Relaxed point defects in SrCN2 (P63/mmc)

Each is one defect in a periodic cell, named by the atoms that it adds and removes. Nearby atoms may have rearranged, and its site needn't be the most stable one. Unless it was free, the lattice is the bulk crystal's, which may come from another functional.

One interstitial C atom (C15N28Sr14, charge +3, atomic moments summing to 0.5 μB), loosely relaxed in r2SCAN:
57
Lattice="1.9833 10.3058 0 -7.9334 6.8705 0 -1.9833 3.4353 10.0899" pbc="T T T"
Sr -3.906 13.89 0.026
Sr -0.003 6.938 0.056
C -5.987 8.071 0.759
N -5.972 6.618 1.099
N -4.746 8.769 1.218
N -7.225 8.754 1.256
N -0.159 9.241 1.276
N -1.989 12.648 1.277
N -1.903 5.65 1.353
N -5.897 12.824 1.401
C -5.951 6.388 2.392
C -7.354 8.838 2.547
C -4.604 8.816 2.517
C -0.069 9.186 2.507
C -1.956 12.614 2.511
C -1.889 5.638 2.59
C -5.975 12.653 2.624
N -5.944 5.738 3.419
N -7.841 9.125 3.622
N -4.073 9.112 3.572
N 0.011 9.13 3.733
N -1.929 12.581 3.742
N -1.877 5.627 3.821
N -6.041 12.496 3.843
Sr -3.956 13.708 4.944
Sr -3.928 6.796 4.995
Sr 0.007 6.947 5.043
Sr -1.997 10.29 4.981
Sr -5.942 17.121 5.038
Sr -1.99 3.336 5.068
Sr -5.928 10.263 5.176
N -3.974 4.536 6.262
N -5.904 7.902 6.302
N -2.024 7.999 6.308
N 0.011 11.351 6.299
N -3.936 11.455 6.3
N -5.895 14.86 6.311
N -7.841 10.899 7.098
C -5.887 7.933 7.531
C -2.075 8.067 7.536
C 0.011 11.349 7.529
C -3.898 11.526 7.527
C -2.078 14.9 7.487
C -5.914 14.982 7.535
C -7.902 11.204 8.259
N -2.151 14.951 8.721
N -5.869 7.977 8.768
N -2.12 8.132 8.77
N -3.866 11.594 8.762
N -5.94 15.098 8.767
N -7.923 18.227 8.766
N -8.041 11.729 9.405
Sr -0.378 13.601 9.841
Sr -5.573 10.181 9.929
Sr -4.078 13.844 10.049
Sr -7.963 14.246 9.968
Sr -3.954 6.818 10.083

N in place of one Sr atom (C14N29Sr13, charge +1), loosely relaxed in r2SCAN:
56
Lattice="1.9833 10.3058 0 -7.9334 6.8705 0 -1.9833 3.4353 10.0899" pbc="T T T"
Sr -4.248 6.873 0.045
Sr -6.27 10.257 0.004
N 0.789 10.301 0.04
Sr -2.232 3.581 0.187
N -0.017 9.86 0.992
N -2.092 5.903 1.311
N -2.188 12.491 1.269
N -6.201 12.638 1.264
N -0.313 2.559 1.406
N -4.279 9.162 1.389
N -5.684 5.437 1.564
C 0.404 9.504 2.176
C -2.017 5.82 2.538
C -2.068 12.533 2.496
C -6.041 12.59 2.482
C -4.042 9.142 2.597
C -7.98 9.22 2.582
C -5.705 5.565 2.774
N 0.46 9.135 3.296
N -5.883 12.547 3.708
N -1.942 12.579 3.725
N -1.938 5.736 3.767
N -7.735 9.033 3.783
N -3.805 9.127 3.807
N -5.734 5.684 4.015
Sr -1.789 3.351 4.905
Sr -7.843 13.662 5.032
Sr -3.982 13.653 4.981
Sr -3.803 6.918 5.138
Sr -5.854 10.276 5.062
Sr -1.944 10.356 5.111
Sr -5.722 17.189 5.149
N -7.877 11.42 6.194
N 0.117 11.431 6.183
N -1.781 8.065 6.332
N -5.895 14.826 6.322
N -5.764 8.024 6.41
N -3.869 11.478 6.394
N -3.416 4.537 6.847
C -0.055 11.316 7.41
C -7.797 11.565 7.427
C -2.038 8.001 7.537
C -6.082 14.899 7.542
C -5.939 8.023 7.632
C -4 11.496 7.623
C -1.511 14.506 7.975
N -0.236 11.189 8.611
N -7.71 11.716 8.633
N -2.31 7.929 8.738
N -6.116 8.012 8.849
N -4.123 11.508 8.849
N -6.255 14.977 8.757
N -1.968 14.176 9.156
Sr -2.148 10.222 9.917
Sr -4.518 13.739 10.064
Sr -6.203 17.269 10.083

N in place of one Sr atom (C14N29Sr13, charge -1), relaxed in r2SCAN:
56
Lattice="1.9833 10.3058 0 -7.9334 6.8705 0 -1.9833 3.4353 10.0899" pbc="T T T"
Sr -1.794 10.364 0.03
Sr -3.944 13.863 0.062
N -1.911 5.647 1.202
N -7.807 9.094 1.186
N -3.965 9.293 1.247
N -5.913 12.551 1.288
N -1.856 12.701 1.285
N -0.951 1.494 1.443
N -5.558 5.674 1.442
N -0.252 8.93 1.467
C -1.932 5.651 2.433
C -8.109 8.834 2.539
C -3.957 9.22 2.476
C -5.932 12.542 2.519
C -1.944 12.616 2.511
C -5.833 5.678 2.632
C -0.112 9.025 2.676
N -1.952 5.656 3.667
N -7.909 9.007 3.741
N -3.949 9.142 3.707
N -2.027 12.527 3.736
N -5.952 12.535 3.752
N -4.102 15.987 3.847
N 0.015 9.121 3.905
Sr -3.974 6.802 4.9
Sr -1.996 3.381 5.04
Sr -5.927 10.25 5.01
Sr -7.944 13.658 5.035
Sr -2.001 10.258 5.057
Sr -3.981 13.696 5.057
Sr -5.978 17.082 5.18
N -3.939 4.548 6.148
N -7.932 11.337 6.205
N -2.026 7.925 6.29
N -5.888 7.969 6.28
N -3.991 11.39 6.335
N -0.058 11.458 6.265
N -5.976 14.762 6.395
C -7.742 11.516 7.419
C -2.119 14.983 7.371
C -1.996 7.967 7.521
C -5.953 8.069 7.506
C 0.002 11.232 7.484
C -3.935 11.446 7.568
C -5.864 14.88 7.619
N -7.535 11.709 8.606
N -2.294 15.119 8.569
N -6.014 8.167 8.732
N -7.864 17.856 8.676
N -1.964 8.013 8.753
N -3.875 11.498 8.795
N -5.761 15 8.838
Sr -4.068 6.95 9.834
Sr -7.781 13.855 9.889
Sr -1.913 10.331 10.085
Sr -5.934 10.404 10.087

N in place of one Sr atom (C14N29Sr13, charge -3), relaxed in r2SCAN:
56
Lattice="1.9833 10.3058 0 -7.9334 6.8705 0 -1.9833 3.4353 10.0899" pbc="T T T"
Sr -1.927 3.479 0.05
Sr -3.975 6.928 0.029
Sr -1.753 10.29 0.031
N 0.509 9.368 0.237
N -1.903 5.842 1.265
N -3.918 9.215 1.312
N -5.802 12.638 1.329
N -1.876 12.573 1.323
N 0.083 2.848 1.474
N -5.451 5.454 1.478
N 0.288 9.177 1.503
C -1.97 5.791 2.491
C -3.991 9.194 2.538
C -1.982 12.602 2.547
C -5.767 5.589 2.648
C -0.187 9.135 2.636
C -5.896 12.603 2.553
C -7.908 9.412 2.654
N -2.043 5.739 3.724
N -4.068 9.172 3.77
N -5.989 12.569 3.784
N -2.084 12.63 3.775
N -4.078 16.025 3.848
N -7.965 9.125 3.86
N -0.076 9.141 3.941
Sr -4.035 6.867 5.016
Sr -0.054 6.909 5.02
Sr -2.017 10.297 4.998
Sr -2.026 3.443 5.073
Sr -6.022 10.299 5.087
Sr -4.023 13.735 5.098
Sr -6.054 17.153 5.056
N -3.988 4.59 6.211
N -0.118 11.533 6.248
N -5.963 8.01 6.348
N -2.089 8.01 6.327
N -4.035 11.436 6.345
N -7.999 11.464 6.274
N -5.998 14.837 6.403
C 0.033 11.05 7.382
C -2.292 15.155 7.394
C -7.795 11.571 7.495
C -2.037 7.994 7.56
C -5.931 8.078 7.58
C -4 11.407 7.582
C -5.911 14.813 7.637
N -2.598 15.422 8.538
N -7.738 17.408 8.474
N -7.578 11.682 8.69
N -1.981 7.978 8.787
N -5.905 8.148 8.806
N -3.961 11.377 8.807
N -5.823 14.789 8.86
Sr -1.824 10.385 10.056
Sr -7.893 13.779 10.066
Sr -5.823 17.154 10.059

N in place of one Sr atom (C14N29Sr13, charge -2, atomic moments summing to 0.7 μB), loosely relaxed in r2SCAN:
56
Lattice="1.9833 10.3058 0 -7.9334 6.8705 0 -1.9833 3.4353 10.0899" pbc="T T T"
Sr -1.847 10.324 0.015
N -1.941 5.66 1.226
N -3.958 9.232 1.253
N -5.887 12.595 1.271
N -2.053 12.61 1.262
N -5.528 5.588 1.402
N -7.75 9.508 1.367
N -0.411 8.823 1.452
N -0.929 1.694 1.581
C -1.95 5.673 2.455
C -3.95 9.178 2.481
C -5.91 12.569 2.5
C -2.032 12.576 2.489
C -5.776 5.638 2.595
C -8.093 9.037 2.617
C -0.186 8.972 2.639
N -1.96 5.684 3.69
N -3.943 9.122 3.714
N -5.935 12.547 3.733
N -2.007 12.54 3.723
N -4.023 15.989 3.815
N -7.882 9.072 3.855
N 0.023 9.114 3.855
Sr -1.963 3.363 5.018
Sr -3.964 6.813 4.953
Sr -5.938 10.249 5.015
Sr -1.972 10.271 5.008
Sr -7.922 13.681 5.017
Sr -3.96 13.699 5.026
Sr -5.957 17.124 5.062
N -3.921 4.532 6.164
N -7.936 11.386 6.212
N -0.045 11.433 6.24
N -5.882 7.961 6.299
N -2.001 7.956 6.281
N -3.96 11.403 6.305
N -5.947 14.793 6.338
C -7.71 11.541 7.422
C -2.147 14.979 7.379
C -5.899 8.028 7.53
C -2.001 7.96 7.515
C -0.02 11.213 7.459
C -3.917 11.432 7.538
C -5.888 14.864 7.57
N -7.47 11.704 8.607
N -2.366 15.125 8.568
N -1.999 7.963 8.746
N -7.922 17.85 8.656
N -5.919 8.098 8.759
N -3.871 11.458 8.766
N -5.831 14.936 8.795
Sr -3.996 6.827 10.026
Sr -7.832 13.803 9.951
Sr -1.938 10.286 10.07
Sr -5.91 10.359 10.08
Sr -5.92 17.261 10.068

N in place of one C atom (C13N29Sr14, charge +1), relaxed in r2SCAN:
56
Lattice="1.9833 10.3058 0 -7.9334 6.8705 0 -1.9833 3.4353 10.0899" pbc="T T T"
Sr -0.011 6.844 0.012
Sr -3.976 6.895 0.033
Sr -1.966 10.306 0.041
Sr -3.961 13.738 0.05
N -0.001 2.292 1.339
N -1.992 5.681 1.282
N -5.988 5.76 1.288
N -4.008 9.194 1.293
N 0.051 9.162 1.288
N -5.96 12.541 1.288
N -1.928 12.623 1.293
C -1.997 5.679 2.515
C -5.99 5.754 2.522
N -7.934 9.165 2.519
C -4.006 9.198 2.526
C 0.046 9.165 2.521
C -5.957 12.541 2.521
C -1.932 12.619 2.526
N -2 5.681 3.749
N -7.935 9.168 3.699
N -4.003 9.198 3.76
N 0.036 9.17 3.755
N -5.957 12.544 3.755
N -1.939 12.61 3.76
N -4.005 16.056 3.755
Sr -3.977 6.889 5.009
Sr -0.013 6.853 5.01
Sr -1.968 10.308 5.03
Sr -3.962 13.737 5.015
Sr -2.064 3.478 5.141
Sr -5.948 17.089 5.141
Sr -5.865 10.354 5.162
N -5.972 8.03 6.314
N -1.981 8.009 6.318
N -7.939 11.433 6.331
N 0.028 11.46 6.316
N -5.953 14.821 6.336
N -4.014 4.622 6.352
N -3.901 11.482 6.365
C -5.995 8.044 7.548
C 0.016 11.421 7.549
C -1.983 8 7.55
C -7.946 11.446 7.565
C -3.932 11.472 7.6
C -5.916 14.866 7.568
C -2 14.909 7.585
N -1.984 7.992 8.786
N -6.013 8.058 8.78
N -7.951 11.457 8.798
N -3.965 11.458 8.831
N -5.883 14.912 8.799
N -1.966 14.89 8.817
N -7.931 18.255 8.781
Sr -4.04 6.918 9.968
Sr 0.004 13.651 9.988
Sr -7.856 13.788 9.971

Sr in place of one N atom (C14N27Sr15, charge +1), loosely relaxed in r2SCAN:
56
Lattice="1.9833 10.3058 0 -7.9334 6.8705 0 -1.9833 3.4353 10.0899" pbc="T T T"
Sr -4.014 6.941 0.002
Sr -1.958 10.36 0.088
Sr -7.93 7.021 0.329
N -5.908 12.635 1.23
N -5.871 5.726 1.298
N -2.036 5.753 1.259
N -0.063 9.093 1.318
N -4.043 9.266 1.284
N -1.952 12.717 1.278
Sr 0.001 4.283 2.085
C -5.856 5.67 2.53
C -2.08 5.767 2.497
C -0.091 9.043 2.55
C -4.01 9.18 2.516
C -5.859 12.65 2.468
C -1.945 12.629 2.511
C -7.946 8.515 2.595
N -7.94 9.245 3.626
N -1.948 5.645 3.718
N -3.973 9.093 3.745
N -5.986 12.531 3.69
N -1.942 12.533 3.74
N -0.125 8.994 3.78
N -3.852 15.914 3.76
Sr -5.957 17.145 4.788
Sr -3.964 6.796 5.048
Sr -3.921 13.695 5.037
Sr -5.947 10.212 5.112
Sr -1.992 10.256 5.061
Sr -1.985 3.318 5.169
Sr -7.936 13.721 5.16
N -5.98 7.912 6.233
N 0.033 11.333 6.326
N -3.981 11.403 6.325
N -5.916 14.869 6.253
N -3.94 4.516 6.374
N -7.923 11.394 6.354
N -2.009 7.957 6.536
C -6.031 8.044 7.453
C -5.817 14.963 7.474
C -7.958 11.414 7.588
C -4.023 11.485 7.554
C 0.027 11.462 7.555
C -1.952 14.817 7.608
C -2 7.985 7.767
N -6.06 8.175 8.681
N -5.735 15.041 8.707
N -7.986 11.452 8.819
N -4.058 11.56 8.785
N -1.951 14.829 8.841
N -7.921 18.456 8.783
N -1.988 8.01 9.01
Sr -4.222 6.87 9.739
Sr -7.654 13.791 9.725
Sr -1.995 10.501 9.887
Sr -5.955 17.3 10.029

Sr in place of one N atom (C14N27Sr15, charge -1), loosely relaxed in r2SCAN:
56
Lattice="1.9833 10.3058 0 -7.9334 6.8705 0 -1.9833 3.4353 10.0899" pbc="T T T"
Sr -4.059 13.772 0.322
Sr -7.938 7.086 0.385
N -2.03 5.752 1.247
N -3.991 9.284 1.232
N -6.102 12.508 1.216
N -5.844 5.865 1.33
N -0.084 9.143 1.304
N -1.803 12.647 1.261
Sr 0.054 4.363 2.365
C -2.136 5.742 2.481
C -0.066 9.076 2.535
C -3.999 9.196 2.465
C -1.814 12.569 2.491
C -5.601 12.762 2.453
C -5.882 5.785 2.558
C -7.96 8.468 2.727
N -6.127 12.393 3.65
N -2.042 5.606 3.705
N -3.998 9.101 3.696
N -1.824 12.486 3.721
N -0.065 9.003 3.765
N -7.976 9.154 3.778
N -3.915 16.004 3.785
Sr -4.071 13.578 4.665
Sr -5.968 17.12 4.934
Sr -3.997 6.805 5.042
Sr -1.985 10.224 5.009
Sr -5.945 10.26 5.105
Sr -7.863 13.646 5.068
Sr -2.009 3.302 5.238
N -5.957 7.929 6.327
N -1.993 7.92 6.263
N -3.927 11.414 6.273
N -5.887 14.789 6.273
N -2.04 14.806 6.32
N -0.023 11.296 6.428
N -7.955 11.38 6.4
C -2.019 8.029 7.489
C -3.965 11.476 7.502
C -5.813 14.948 7.492
C -6.051 8.025 7.552
C -7.987 11.438 7.633
C -1.984 14.828 7.55
C 0.039 11.456 7.656
N -2.038 8.129 8.719
N -4.006 11.525 8.736
N -5.762 15.09 8.72
N -6.116 8.121 8.78
N -1.924 14.866 8.785
N -8.009 11.51 8.862
N -7.847 18.486 8.876
Sr -4.117 6.914 9.758
Sr -7.777 13.923 9.78
Sr -5.993 10.401 10.044
Sr -1.903 10.433 9.959
Sr -3.928 13.796 10.056

Sr in place of one N atom (C14N27Sr15, charge -3), relaxed in r2SCAN:
56
Lattice="1.9833 10.3058 0 -7.9334 6.8705 0 -1.9833 3.4353 10.0899" pbc="T T T"
Sr -7.959 7.092 0.349
Sr -4.083 13.754 0.32
Sr -3.879 6.88 0.351
N -1.881 5.584 1.227
N -6.074 12.475 1.235
N -1.795 12.638 1.233
N -6.003 5.812 1.339
N -0.103 9.179 1.318
N -3.949 9.405 1.251
Sr -0.016 4.342 2.369
C -2.38 5.887 2.464
C -0.075 9.116 2.549
C -3.972 9.34 2.483
C -1.81 12.561 2.464
C -5.544 12.741 2.467
C -6.011 5.737 2.567
C -7.947 8.416 2.761
N -1.87 5.472 3.662
N -3.992 9.275 3.714
N -6.081 12.357 3.661
N -1.815 12.47 3.694
N -0.064 9.04 3.779
N -7.943 9.108 3.805
N -4.019 15.971 3.794
Sr -3.847 6.747 4.628
Sr -4.084 13.566 4.638
Sr -1.969 10.263 5.042
Sr -7.927 13.574 4.964
Sr -5.952 17.107 4.999
Sr -5.936 10.269 5.149
Sr -2.007 3.403 5.165
N -2.026 7.914 6.181
N -5.904 7.919 6.328
N -3.915 11.432 6.332
N -5.949 14.746 6.264
N -2.065 14.835 6.258
N -0.021 11.342 6.437
N -7.938 11.383 6.467
C -1.993 8.026 7.405
C -5.854 14.921 7.477
C -1.995 14.863 7.486
C -6.039 8.043 7.55
C -3.97 11.476 7.564
C -7.926 11.412 7.705
C -0.008 11.472 7.671
N -1.955 8.135 8.634
N -1.921 14.9 8.724
N -5.78 15.08 8.703
N -6.149 8.166 8.776
N -4.022 11.512 8.795
N -7.913 11.458 8.933
N -7.937 18.472 8.894
Sr -4.106 7.035 9.746
Sr -7.773 13.908 9.815
Sr -3.913 13.819 10.006
Sr -1.984 10.344 10.084

Sr in place of one N atom (C14N27Sr15, charge +2, atomic moments summing to 0.4 μB), relaxed in r2SCAN:
56
Lattice="1.9833 10.3058 0 -7.9334 6.8705 0 -1.9833 3.4353 10.0899" pbc="T T T"
Sr -4.028 6.974 0.023
Sr -1.927 10.371 0.141
Sr -7.927 6.942 0.197
N -2.037 5.72 1.239
N -5.922 12.586 1.215
N -5.902 5.764 1.313
N -0.017 9.071 1.323
N -4.085 9.312 1.289
N -1.894 12.756 1.29
Sr -0.015 4.275 2.001
C -5.887 5.698 2.543
C -2.077 5.733 2.478
C -4.028 9.211 2.52
C -5.882 12.606 2.454
C -1.908 12.65 2.522
C -7.96 8.491 2.569
C -0.053 9.032 2.555
N -7.946 9.187 3.576
N -1.93 5.614 3.697
N -3.967 9.108 3.748
N -6.029 12.496 3.673
N -1.928 12.533 3.749
N -0.091 9 3.787
N -3.889 15.935 3.774
Sr -5.958 17.069 4.902
Sr -3.968 6.809 5.039
Sr -3.925 13.682 5.028
Sr -5.893 10.238 5.138
Sr -1.98 10.248 5.066
Sr -2.028 3.335 5.198
Sr -7.951 13.708 5.156
N -5.992 7.925 6.229
N 0.056 11.337 6.33
N -7.922 11.37 6.334
N -3.956 11.413 6.343
N -5.92 14.828 6.279
N -3.964 4.533 6.373
N -2.001 7.93 6.604
C -6.081 8.084 7.446
C -5.764 14.973 7.491
C -7.964 11.419 7.567
C -4.02 11.509 7.571
C 0.042 11.458 7.558
C -1.961 14.827 7.607
C -1.995 7.935 7.833
N -6.143 8.24 8.668
N -5.633 15.102 8.713
N -7.996 11.485 8.798
N -4.075 11.595 8.8
N -1.945 14.834 8.841
N -7.918 18.444 8.787
N -1.988 7.946 9.082
Sr -4.311 6.899 9.641
Sr -7.57 13.834 9.635
Sr -2.017 10.498 9.859
Sr -5.954 17.316 10.083

Sr in place of one N atom (C14N27Sr15, charge -2, atomic moments summing to 0.3 μB), loosely relaxed in r2SCAN:
56
Lattice="1.9833 10.3058 0 -7.9334 6.8705 0 -1.9833 3.4353 10.0899" pbc="T T T"
Sr -7.953 6.988 0.183
Sr -3.876 6.88 0.363
Sr -4.074 13.742 0.359
N -1.883 5.563 1.231
N -6.076 12.448 1.242
N -1.763 12.64 1.241
N -6.019 5.82 1.335
N -0.061 9.154 1.319
N -3.979 9.405 1.254
Sr -0.022 4.346 2.381
C -2.379 5.886 2.462
C -3.992 9.349 2.486
C -1.789 12.578 2.472
C -5.553 12.733 2.471
C -6.035 5.758 2.564
C -0.029 9.114 2.55
C -7.955 8.367 2.676
N -1.874 5.471 3.662
N -7.95 8.994 3.716
N -4.002 9.292 3.718
N -6.092 12.354 3.666
N -1.807 12.502 3.704
N -0.002 9.073 3.782
N -4.067 16.017 3.793
Sr -3.849 6.762 4.62
Sr -4.081 13.575 4.636
Sr -1.957 10.278 5.024
Sr -7.937 13.585 4.968
Sr -2.061 3.441 5.194
Sr -5.89 10.31 5.187
Sr -5.943 17.05 5.161
N -2.027 7.935 6.178
N -5.952 7.964 6.338
N -3.89 11.455 6.337
N -5.938 14.719 6.295
N -2.086 14.884 6.267
N -7.936 11.364 6.449
N 0.001 11.369 6.421
C -1.997 8.008 7.405
C -5.837 14.9 7.508
C -2.007 14.89 7.494
C -6.072 8.079 7.563
C -3.951 11.49 7.571
C -7.938 11.413 7.686
C 0.007 11.471 7.657
N -1.962 8.084 8.638
N -1.926 14.903 8.732
N -5.755 15.08 8.728
N -6.172 8.189 8.789
N -4.01 11.515 8.801
N -7.938 11.475 8.915
N -7.928 18.442 8.882
Sr -4.138 7.042 9.71
Sr -7.749 13.925 9.78
Sr -3.9 13.806 10.045
Sr -1.99 10.318 10.068

Sr in place of one N atom (C14N27Sr15, charge -4, atomic moments summing to 0.4 μB), loosely relaxed in r2SCAN:
56
Lattice="1.9833 10.3058 0 -7.9334 6.8705 0 -1.9833 3.4353 10.0899" pbc="T T T"
Sr -4.106 13.736 0.296
Sr -3.891 6.88 0.354
Sr -7.91 7.192 0.478
N -1.904 5.608 1.236
N -3.824 9.409 1.25
N -6.089 12.491 1.243
N -1.855 12.636 1.233
N -5.984 5.751 1.327
N -0.085 9.151 1.299
Sr -0.054 4.345 2.389
C -2.408 5.916 2.473
C -0.076 9.104 2.53
C -3.874 9.34 2.479
C -1.856 12.559 2.464
C -5.547 12.762 2.468
C -5.999 5.696 2.555
C -7.873 8.517 2.728
N -1.88 5.523 3.669
N -3.924 9.27 3.707
N -6.102 12.393 3.66
N -1.852 12.472 3.694
N -0.086 9.033 3.761
N -8.062 9.179 3.843
N -4.01 15.943 3.784
Sr -3.861 6.75 4.635
Sr -4.091 13.555 4.653
Sr -5.964 17.186 4.893
Sr -5.981 10.213 5.034
Sr -7.937 13.573 4.98
Sr -1.957 10.269 5.059
Sr -1.987 3.386 5.162
N -2.035 7.924 6.213
N -5.913 7.92 6.3
N -3.951 11.409 6.315
N -5.96 14.788 6.256
N -2.088 14.84 6.264
N -0.032 11.336 6.426
N -7.906 11.39 6.477
C -1.993 8.013 7.439
C -6.037 8.033 7.524
C -3.984 11.458 7.547
C -5.871 14.915 7.475
C -1.992 14.879 7.489
C -7.899 11.416 7.713
C -0.013 11.439 7.663
N -1.947 8.095 8.67
N -1.89 14.927 8.725
N -5.798 15.025 8.707
N -6.137 8.143 8.752
N -4.012 11.5 8.779
N -7.891 11.458 8.942
N -7.936 18.41 8.887
Sr -4.12 7.027 9.791
Sr -7.766 13.861 9.924
Sr -3.858 13.814 9.985
Sr -1.984 10.337 10.079

C in place of one N atom (C15N27Sr14, charge -1), loosely relaxed in r2SCAN:
56
Lattice="1.9833 10.3058 0 -7.9334 6.8705 0 -1.9833 3.4353 10.0899" pbc="T T T"
Sr -1.949 3.413 0.054
Sr -7.926 6.915 0.054
Sr -5.983 10.286 0.054
N -5.918 5.688 1.282
N -1.999 5.767 1.283
N -0.028 9.128 1.283
N -3.919 9.158 1.282
N -5.929 12.643 1.28
N -2.031 12.587 1.28
C 0.007 2.292 1.364
C -5.928 5.701 2.514
C -1.99 5.753 2.515
C -0.023 9.141 2.515
C -3.938 9.152 2.514
C -5.939 12.629 2.511
C -2.018 12.586 2.511
C -7.933 9.157 2.652
N -1.985 5.742 3.748
N -3.954 9.149 3.747
N -0.018 9.15 3.749
N -5.947 12.618 3.745
N -2.01 12.588 3.745
N -3.955 16.017 3.747
N -7.94 9.151 3.927
Sr -1.954 3.418 5.007
Sr -3.964 6.866 5.04
Sr 0.002 6.87 5.039
Sr -5.988 10.283 4.992
Sr -1.991 10.303 5.034
Sr -5.946 17.215 5
Sr -3.972 13.742 5.05
N -3.967 4.581 6.315
N -5.914 7.999 6.34
N -1.981 8.017 6.313
N -0.034 11.434 6.341
N -7.931 11.485 6.328
N -3.964 11.451 6.322
N -5.95 14.881 6.323
C -1.982 8.032 7.548
C -1.994 14.88 7.549
C -5.929 8.012 7.573
C -0.023 11.441 7.574
C -7.918 11.463 7.561
C -3.965 11.45 7.555
C -5.945 14.881 7.557
N -5.945 8.025 8.806
N -1.983 8.045 8.779
N -7.906 11.44 8.793
N -3.966 11.449 8.788
N -5.941 14.881 8.79
N -2.001 14.873 8.781
N -7.943 18.318 8.807
Sr -5.945 17.184 10.045
Sr -5.964 10.304 10.079
Sr -1.981 10.301 10.083
Sr -3.953 13.744 10.069
